Relaxed structures: SrFI on BiOBr

In the stack, the two sheets are strained by up to about 3% to share a cell.

The stack (Bi10Br10F8I8O10Sr8), relaxed in r2SCAN+rVV10:
54
Lattice="8.5706 0 0 0 8.5706 0 0 0 29.3777" pbc="T T F"
Br 4.285 0 6.937
Br 0.858 1.714 6.935
Br 5.999 3.427 6.935
Br 2.572 5.143 6.936
Br 7.712 6.856 6.935
Bi 6.858 0.857 8.57
Bi 3.428 2.571 8.569
Bi 0 4.284 8.569
Bi 5.143 6 8.57
Bi 1.713 7.713 8.569
O 5.142 1.712 9.849
O 4.285 4.284 9.848
O 0.857 6 9.849
O 3.428 6.858 9.848
O 0 0.001 9.852
O 2.57 0.858 9.852
O 7.713 2.57 9.851
O 1.712 3.428 9.85
O 6.858 5.141 9.851
O 6.002 7.713 9.851
Bi 4.285 0 11.129
Bi 0.857 1.713 11.134
Bi 6.001 3.427 11.129
Bi 2.57 5.142 11.127
Bi 7.714 6.857 11.132
Br 3.409 2.577 12.745
Br 5.155 5.983 12.728
Br 6.852 0.85 12.791
Br 8.566 4.292 12.768
Br 1.73 7.723 12.774
I 0.321 2.304 16.415
I 0.296 6.592 16.426
I 4.614 2.314 16.451
I 4.579 6.611 16.469
Sr 2.45 0.172 18.061
Sr 6.741 0.171 18.06
Sr 2.45 4.454 18.061
Sr 6.741 4.455 18.061
F 0.31 0.171 19.376
F 4.595 0.173 19.381
F 2.451 2.314 19.376
F 6.743 2.314 19.377
F 0.31 4.454 19.375
F 4.595 4.455 19.378
F 2.447 6.598 19.378
F 6.74 6.599 19.378
Sr 0.31 2.312 20.695
Sr 4.596 2.313 20.692
Sr 0.31 6.598 20.694
Sr 4.595 6.599 20.691
I 2.453 0.17 22.315
I 6.738 0.17 22.316
I 2.453 4.455 22.315
I 6.738 4.455 22.315
